Relaxed structures from a DFT study of an adlayer of atomic F on Rh(111)

They can include metastable forms and reference structures, such as a clean host or a free molecule. Learned potentials proposed many of the starting structures, and made any amorphous part.

A slab (F18Rh64), relaxed in rev-vdW-DF2 with the first 32 atoms held:
82
Lattice="10.7803 0 0 -5.3901 9.336 0 0 0 22.5" pbc="T T F"
Rh 0 1.556 6
Rh 2.695 1.556 6
Rh 5.39 1.556 6
Rh 8.085 1.556 6
Rh -1.347 3.89 6
Rh 1.347 3.89 6
Rh 4.043 3.89 6
Rh 6.738 3.89 6
Rh -2.695 6.224 6
Rh 0 6.224 6
Rh 2.695 6.224 6
Rh 5.39 6.224 6
Rh -4.043 8.558 6
Rh -1.348 8.558 6
Rh 1.348 8.558 6
Rh 4.043 8.558 6
Rh 1.347 0.778 8.2
Rh 4.043 0.778 8.2
Rh 6.738 0.778 8.2
Rh 9.433 0.778 8.2
Rh 0 3.112 8.2
Rh 2.695 3.112 8.2
Rh 5.39 3.112 8.2
Rh 8.085 3.112 8.2
Rh -1.347 5.446 8.2
Rh 1.347 5.446 8.2
Rh 4.043 5.446 8.2
Rh 6.738 5.446 8.2
Rh -2.695 7.78 8.2
Rh 0 7.78 8.2
Rh 2.695 7.78 8.2
Rh 5.39 7.78 8.2
Rh -0.002 0.009 10.432
Rh 2.702 0.014 10.395
Rh 5.398 0.008 10.434
Rh 8.09 0.012 10.44
Rh 1.353 2.347 10.402
Rh -1.348 2.368 10.374
Rh 4.071 2.355 10.393
Rh 6.751 2.355 10.373
Rh -2.669 4.713 10.398
Rh 0.026 4.695 10.387
Rh 2.727 4.679 10.379
Rh 5.421 4.71 10.377
Rh -4.035 7.008 10.4
Rh -1.333 7.012 10.399
Rh 1.361 7.04 10.391
Rh 4.05 7.036 10.38
Rh -0.012 1.55 12.541
Rh 8.092 1.635 12.492
Rh -1.409 3.922 12.519
Rh 1.351 3.905 12.546
Rh 6.774 3.939 12.502
Rh -0.015 6.171 12.547
Rh 2.713 6.223 12.462
Rh -1.393 8.448 12.546
Rh -3.981 8.514 12.512
Rh 2.616 1.55 12.55
Rh 5.373 1.583 12.564
Rh 4.088 3.88 12.554
Rh 5.415 6.185 12.567
Rh 1.333 8.601 12.633
Rh 4.05 8.548 12.671
Rh -2.879 6.184 13.347
F 3.58 0.552 14.029
F 4.652 2.658 14.135
F 2.164 2.814 14.138
F -0.342 2.865 14.057
F 0.64 5.018 14.118
F 4.701 5.021 14.125
F 0.489 7.444 14.097
F 4.921 7.405 14.128
F 10.226 0.53 14.157
F 6.046 0.592 14.173
F 2.714 8.561 14.191
F 2.678 6.141 14.337
F 8.164 1.803 14.358
F 6.785 3.725 14.371
F -1.814 4.815 14.351
F -1.791 7.489 14.374
F -3.876 8.784 14.379
F 6.914 6.212 14.949

A slab (F18Rh64), relaxed in rev-vdW-DF2 with the first 32 atoms held:
82
Lattice="10.7803 0 0 -5.3901 9.336 0 0 0 22.5" pbc="T T F"
Rh 0 1.556 6
Rh 2.695 1.556 6
Rh 5.39 1.556 6
Rh 8.085 1.556 6
Rh -1.347 3.89 6
Rh 1.347 3.89 6
Rh 4.043 3.89 6
Rh 6.738 3.89 6
Rh -2.695 6.224 6
Rh 0 6.224 6
Rh 2.695 6.224 6
Rh 5.39 6.224 6
Rh -4.043 8.558 6
Rh -1.348 8.558 6
Rh 1.348 8.558 6
Rh 4.043 8.558 6
Rh 1.347 0.778 8.2
Rh 4.043 0.778 8.2
Rh 6.738 0.778 8.2
Rh 9.433 0.778 8.2
Rh 0 3.112 8.2
Rh 2.695 3.112 8.2
Rh 5.39 3.112 8.2
Rh 8.085 3.112 8.2
Rh -1.347 5.446 8.2
Rh 1.347 5.446 8.2
Rh 4.043 5.446 8.2
Rh 6.738 5.446 8.2
Rh -2.695 7.78 8.2
Rh 0 7.78 8.2
Rh 2.695 7.78 8.2
Rh 5.39 7.78 8.2
Rh 0.036 0.018 10.41
Rh 2.713 0.011 10.417
Rh 5.4 0.001 10.372
Rh 8.117 0.013 10.407
Rh 1.389 2.334 10.386
Rh 4.065 2.343 10.388
Rh -1.306 2.356 10.445
Rh 6.761 2.355 10.402
Rh -2.661 4.687 10.412
Rh 0.023 4.7 10.392
Rh 2.704 4.672 10.384
Rh 5.417 4.671 10.367
Rh -4.03 7.011 10.366
Rh -1.33 7.005 10.421
Rh 1.37 7.009 10.391
Rh 4.055 7.03 10.372
Rh 5.313 1.51 12.518
Rh 8.011 1.535 12.534
Rh 0.064 1.562 12.545
Rh 1.344 3.874 12.508
Rh 3.983 3.898 12.521
Rh 2.675 6.155 12.528
Rh 5.382 6.221 12.453
Rh 1.281 8.506 12.513
Rh -1.361 8.553 12.506
Rh -1.316 3.929 12.552
Rh 6.756 3.905 12.551
Rh -2.645 6.23 12.56
Rh -4.017 8.594 12.551
Rh 4.067 8.579 12.57
Rh 2.833 1.73 13.327
Rh 0.208 6.227 13.306
F -0.831 2.616 14.047
F 5.296 3.29 14.005
F 2.818 7.577 14.014
F 6.095 0.393 14.119
F 8.748 0.53 14.126
F 3.27 4.986 14.113
F 7.362 5.057 14.114
F -3.139 7.513 14.083
F 5.377 8.498 14.124
F 7.542 2.613 14.155
F 1.135 1.229 14.299
F -1.057 5.013 14.312
F 5.282 6.149 14.326
F -0.706 7.604 14.344
F 3.54 0.229 14.355
F 1.182 3.779 14.384
F 1.134 6.17 14.947
F 3.237 2.551 14.974

A slab (F18Rh64), relaxed in rev-vdW-DF2 with the first 32 atoms held:
82
Lattice="10.7803 0 0 -5.3901 9.336 0 0 0 22.5" pbc="T T F"
Rh 0 1.556 6
Rh 2.695 1.556 6
Rh 5.39 1.556 6
Rh 8.085 1.556 6
Rh -1.347 3.89 6
Rh 1.347 3.89 6
Rh 4.043 3.89 6
Rh 6.738 3.89 6
Rh -2.695 6.224 6
Rh 0 6.224 6
Rh 2.695 6.224 6
Rh 5.39 6.224 6
Rh -4.043 8.558 6
Rh -1.348 8.558 6
Rh 1.348 8.558 6
Rh 4.043 8.558 6
Rh 1.347 0.778 8.2
Rh 4.043 0.778 8.2
Rh 6.738 0.778 8.2
Rh 9.433 0.778 8.2
Rh 0 3.112 8.2
Rh 2.695 3.112 8.2
Rh 5.39 3.112 8.2
Rh 8.085 3.112 8.2
Rh -1.347 5.446 8.2
Rh 1.347 5.446 8.2
Rh 4.043 5.446 8.2
Rh 6.738 5.446 8.2
Rh -2.695 7.78 8.2
Rh 0 7.78 8.2
Rh 2.695 7.78 8.2
Rh 5.39 7.78 8.2
Rh 2.679 0.005 10.439
Rh 5.355 0.019 10.396
Rh 8.051 0.032 10.413
Rh 10.752 0.015 10.41
Rh 1.34 2.322 10.399
Rh 4.032 2.356 10.408
Rh 6.723 2.378 10.38
Rh 9.413 2.352 10.414
Rh -0.007 4.672 10.36
Rh 2.677 4.688 10.362
Rh 5.367 4.676 10.386
Rh 8.073 4.667 10.399
Rh -1.356 7.005 10.428
Rh 1.323 7.02 10.428
Rh 4.006 7.009 10.395
Rh 6.72 6.989 10.354
Rh 5.443 1.644 12.505
Rh -1.415 3.878 12.545
Rh 1.355 3.883 12.457
Rh 4.082 3.89 12.542
Rh -2.724 6.137 12.507
Rh 5.45 6.172 12.508
Rh -4.066 8.495 12.509
Rh 4.066 8.492 12.526
Rh 1.373 8.62 12.549
Rh -0.046 1.582 12.585
Rh 2.732 1.588 12.634
Rh 8.055 1.618 12.557
Rh 0.006 6.187 12.559
Rh 2.665 6.22 12.552
Rh -1.361 8.535 12.579
Rh 6.51 3.919 13.38
F 3.905 5.299 14.041
F 7.503 0.305 14.105
F 9.908 0.337 14.11
F 3.514 0.37 14.146
F 1.33 1.129 14.096
F -0.678 2.766 14.135
F 3.441 2.811 14.141
F -0.939 5.228 14.094
F 1.384 6.206 14.137
F -2.332 7.433 14.091
F 5.949 7.42 14.126
F 0.072 8.178 14.079
F 3.388 7.588 14.172
F 1.384 3.874 14.335
F 5.526 1.508 14.379
F 7.759 2.705 14.355
F 7.456 5.332 14.38
F 5.592 3.901 15.025

A slab (F18Rh64), relaxed in rev-vdW-DF2 with the first 32 atoms held:
82
Lattice="10.7803 0 0 -5.3901 9.336 0 0 0 22.5" pbc="T T F"
Rh 0 1.556 6
Rh 2.695 1.556 6
Rh 5.39 1.556 6
Rh 8.085 1.556 6
Rh -1.347 3.89 6
Rh 1.347 3.89 6
Rh 4.043 3.89 6
Rh 6.738 3.89 6
Rh -2.695 6.224 6
Rh 0 6.224 6
Rh 2.695 6.224 6
Rh 5.39 6.224 6
Rh -4.043 8.558 6
Rh -1.348 8.558 6
Rh 1.348 8.558 6
Rh 4.043 8.558 6
Rh 1.347 0.778 8.2
Rh 4.043 0.778 8.2
Rh 6.738 0.778 8.2
Rh 9.433 0.778 8.2
Rh 0 3.112 8.2
Rh 2.695 3.112 8.2
Rh 5.39 3.112 8.2
Rh 8.085 3.112 8.2
Rh -1.347 5.446 8.2
Rh 1.347 5.446 8.2
Rh 4.043 5.446 8.2
Rh 6.738 5.446 8.2
Rh -2.695 7.78 8.2
Rh 0 7.78 8.2
Rh 2.695 7.78 8.2
Rh 5.39 7.78 8.2
Rh -1.332 2.32 10.364
Rh 1.365 2.309 10.409
Rh 4.04 2.335 10.42
Rh 6.746 2.341 10.381
Rh 5.384 4.642 10.391
Rh 8.078 4.641 10.382
Rh -0.005 4.667 10.375
Rh 2.687 4.661 10.355
Rh -1.352 6.985 10.433
Rh 1.335 6.986 10.421
Rh 4.03 6.968 10.409
Rh 6.741 6.961 10.368
Rh -2.691 9.31 10.441
Rh 0.011 9.325 10.412
Rh 2.699 9.328 10.416
Rh 5.385 9.301 10.389
Rh -0.004 1.623 12.514
Rh 5.426 1.636 12.508
Rh 8.031 1.672 12.532
Rh -1.326 3.848 12.476
Rh 1.338 3.912 12.472
Rh -2.731 6.037 12.538
Rh 2.667 6.22 12.535
Rh 5.449 6.155 12.512
Rh -4.118 8.517 12.524
Rh 4.054 3.908 12.579
Rh -1.339 8.533 12.57
Rh 4.024 8.566 12.582
Rh 1.395 8.669 12.577
Rh 2.701 1.549 12.674
Rh -0.086 6.179 12.666
Rh 6.548 3.857 13.41
F 9.492 1.24 14.042
F -2.957 7.583 13.968
F 3.543 5.235 14.087
F 1.458 6.396 14.106
F 0.054 8.379 14.083
F 5.416 8.604 14.117
F 3.351 0.36 14.173
F 1.174 1.491 14.151
F 3.398 2.807 14.154
F 2.701 8.533 14.174
F -1.132 3.698 14.338
F 1.254 3.981 14.344
F 5.478 1.408 14.381
F 7.548 2.456 14.394
F 7.683 5.162 14.373
F -0.899 6.144 14.399
F 5.577 6.348 14.386
F 5.528 3.896 14.989

A slab (F20Rh64), relaxed in rev-vdW-DF2 with the first 32 atoms held:
84
Lattice="10.7803 0 0 -5.3901 9.336 0 0 0 22.5" pbc="T T F"
Rh 0 1.556 6
Rh 2.695 1.556 6
Rh 5.39 1.556 6
Rh 8.085 1.556 6
Rh -1.347 3.89 6
Rh 1.347 3.89 6
Rh 4.043 3.89 6
Rh 6.738 3.89 6
Rh -2.695 6.224 6
Rh 0 6.224 6
Rh 2.695 6.224 6
Rh 5.39 6.224 6
Rh -4.043 8.558 6
Rh -1.348 8.558 6
Rh 1.348 8.558 6
Rh 4.043 8.558 6
Rh 1.347 0.778 8.2
Rh 4.043 0.778 8.2
Rh 6.738 0.778 8.2
Rh 9.433 0.778 8.2
Rh 0 3.112 8.2
Rh 2.695 3.112 8.2
Rh 5.39 3.112 8.2
Rh 8.085 3.112 8.2
Rh -1.347 5.446 8.2
Rh 1.347 5.446 8.2
Rh 4.043 5.446 8.2
Rh 6.738 5.446 8.2
Rh -2.695 7.78 8.2
Rh 0 7.78 8.2
Rh 2.695 7.78 8.2
Rh 5.39 7.78 8.2
Rh -4.034 7.001 10.347
Rh 4.029 7.018 10.348
Rh 5.386 9.322 10.349
Rh 2.707 0.035 10.377
Rh 5.378 0.043 10.418
Rh 6.729 2.33 10.419
Rh 9.413 2.322 10.395
Rh 2.689 4.656 10.416
Rh 5.415 4.662 10.391
Rh 8.052 4.657 10.401
Rh -1.359 6.999 10.372
Rh 1.352 7.001 10.37
Rh 2.678 9.315 10.373
Rh 1.325 2.353 10.475
Rh 4.039 2.358 10.488
Rh -0.043 4.655 10.457
Rh 5.411 6.317 12.44
Rh -3.998 8.535 12.446
Rh -0.086 1.287 12.522
Rh 8.107 1.477 12.474
Rh 2.768 6.248 12.476
Rh 0.049 6.315 12.489
Rh -1.387 8.521 12.477
Rh 1.387 8.501 12.535
Rh -1.652 3.852 12.601
Rh 4.304 4.032 12.552
Rh -2.837 6.197 12.601
Rh 2.531 1.532 12.701
Rh 5.491 1.659 12.651
Rh 1.263 4.044 12.659
Rh 3.872 8.482 13.365
F -0.297 2.846 13.804
F 2.859 3.455 13.858
F -1.23 5.796 13.924
F 6.213 0.321 14.071
F 4.031 1.351 14.053
F 0.778 7.256 14.11
F 8.24 1.591 14.348
F 2.852 6.01 14.338
F 4.998 7.109 14.283
F -1.436 8.265 14.336
F -3.817 8.499 14.31
F 10.352 0.47 14.367
F 1.704 1.53 14.432
F 0.893 4.714 14.414
F 6.036 2.621 14.461
F 4.779 4.702 14.495
F 8.513 3.896 14.635
Rh 6.679 4.411 14.595
F -3.449 6.226 14.668
F 2.876 8.443 14.958
F 6.549 4.294 16.453

A slab (F20Rh64), relaxed in rev-vdW-DF2 with the first 32 atoms held:
84
Lattice="10.7803 0 0 -5.3901 9.336 0 0 0 22.5" pbc="T T F"
Rh 0 1.556 6
Rh 2.695 1.556 6
Rh 5.39 1.556 6
Rh 8.085 1.556 6
Rh -1.347 3.89 6
Rh 1.347 3.89 6
Rh 4.043 3.89 6
Rh 6.738 3.89 6
Rh -2.695 6.224 6
Rh 0 6.224 6
Rh 2.695 6.224 6
Rh 5.39 6.224 6
Rh -4.043 8.558 6
Rh -1.348 8.558 6
Rh 1.348 8.558 6
Rh 4.043 8.558 6
Rh 1.347 0.778 8.2
Rh 4.043 0.778 8.2
Rh 6.738 0.778 8.2
Rh 9.433 0.778 8.2
Rh 0 3.112 8.2
Rh 2.695 3.112 8.2
Rh 5.39 3.112 8.2
Rh 8.085 3.112 8.2
Rh -1.347 5.446 8.2
Rh 1.347 5.446 8.2
Rh 4.043 5.446 8.2
Rh 6.738 5.446 8.2
Rh -2.695 7.78 8.2
Rh 0 7.78 8.2
Rh 2.695 7.78 8.2
Rh 5.39 7.78 8.2
Rh 2.698 0 10.373
Rh 5.402 0.003 10.422
Rh 8.107 0.009 10.36
Rh 1.35 2.334 10.373
Rh 4.055 2.337 10.422
Rh 6.759 2.343 10.36
Rh 0.002 4.668 10.373
Rh 2.707 4.671 10.422
Rh 5.411 4.677 10.36
Rh -1.345 7.002 10.373
Rh 1.36 7.005 10.422
Rh 4.064 7.011 10.36
Rh 0.03 0.017 10.457
Rh -1.318 2.351 10.457
Rh -2.665 4.685 10.456
Rh -4.013 7.019 10.456
Rh 2.652 1.531 12.443
Rh 1.305 3.865 12.443
Rh -0.042 6.199 12.443
Rh -1.39 8.533 12.444
Rh 8.058 1.543 12.504
Rh 6.712 3.876 12.503
Rh 5.363 6.212 12.504
Rh 4.016 8.545 12.504
Rh 5.4 1.561 12.572
Rh 4.053 3.894 12.573
Rh 2.706 6.228 12.573
Rh 1.357 8.562 12.572
Rh -0.259 1.409 13.023
Rh -1.605 3.743 13.024
Rh -2.952 6.078 13.018
Rh -4.301 8.412 13.024
F 3.769 0.621 13.98
F 1.507 0.874 14.046
F 2.422 2.955 13.98
F 0.161 3.207 14.046
F 1.075 5.289 13.98
F -1.187 5.54 14.044
F -0.274 7.622 13.981
F -2.536 7.877 14.044
F 6.065 0.388 14.108
F 4.718 2.723 14.109
F 3.371 5.057 14.109
F 2.022 7.391 14.109
F 7.918 1.466 14.375
F 6.572 3.8 14.374
F 5.224 6.134 14.375
F 3.876 8.467 14.375
F -3.343 5.856 14.847
F -0.649 1.188 14.852
F -1.996 3.522 14.854
F -4.691 8.191 14.854

A slab (F20Rh64), relaxed in rev-vdW-DF2 with the first 32 atoms held:
84
Lattice="10.7803 0 0 -5.3901 9.336 0 0 0 22.5" pbc="T T F"
Rh 0 1.556 6
Rh 2.695 1.556 6
Rh 5.39 1.556 6
Rh 8.085 1.556 6
Rh -1.347 3.89 6
Rh 1.347 3.89 6
Rh 4.043 3.89 6
Rh 6.738 3.89 6
Rh -2.695 6.224 6
Rh 0 6.224 6
Rh 2.695 6.224 6
Rh 5.39 6.224 6
Rh -4.043 8.558 6
Rh -1.348 8.558 6
Rh 1.348 8.558 6
Rh 4.043 8.558 6
Rh 1.347 0.778 8.2
Rh 4.043 0.778 8.2
Rh 6.738 0.778 8.2
Rh 9.433 0.778 8.2
Rh 0 3.112 8.2
Rh 2.695 3.112 8.2
Rh 5.39 3.112 8.2
Rh 8.085 3.112 8.2
Rh -1.347 5.446 8.2
Rh 1.347 5.446 8.2
Rh 4.043 5.446 8.2
Rh 6.738 5.446 8.2
Rh -2.695 7.78 8.2
Rh 0 7.78 8.2
Rh 2.695 7.78 8.2
Rh 5.39 7.78 8.2
Rh -4.034 7.002 10.347
Rh 4.029 7.019 10.348
Rh 5.387 9.321 10.348
Rh 2.708 0.036 10.377
Rh 5.38 0.043 10.419
Rh 6.73 2.331 10.419
Rh 9.414 2.322 10.396
Rh 2.689 4.656 10.416
Rh 5.415 4.663 10.389
Rh 8.052 4.658 10.401
Rh -1.359 7 10.372
Rh 1.352 7.001 10.369
Rh 2.679 9.315 10.373
Rh 1.325 2.353 10.475
Rh 4.04 2.358 10.489
Rh -0.042 4.656 10.457
Rh 5.408 6.323 12.439
Rh -3.994 8.535 12.447
Rh -0.088 1.28 12.523
Rh 8.107 1.477 12.473
Rh 2.768 6.248 12.476
Rh 0.049 6.315 12.488
Rh -1.385 8.52 12.477
Rh 1.389 8.499 12.534
Rh -1.658 3.853 12.603
Rh 4.308 4.033 12.55
Rh -2.838 6.197 12.601
Rh 2.528 1.533 12.702
Rh 5.494 1.661 12.653
Rh 1.264 4.046 12.657
Rh 3.873 8.48 13.369
F -0.297 2.845 13.794
F 2.864 3.45 13.854
F -1.228 5.792 13.922
F 6.215 0.32 14.07
F 4.032 1.347 14.051
F 0.78 7.255 14.109
F 8.242 1.589 14.348
F 2.854 6.008 14.338
F 4.999 7.108 14.286
F -1.434 8.262 14.335
F -3.815 8.499 14.311
F 10.354 0.47 14.37
F 1.704 1.533 14.435
F 0.896 4.709 14.415
F 6.036 2.619 14.467
F 4.783 4.703 14.491
F 8.518 3.894 14.642
Rh 6.683 4.408 14.599
F -3.447 6.224 14.668
F 2.874 8.442 14.962
F 6.543 4.301 16.457
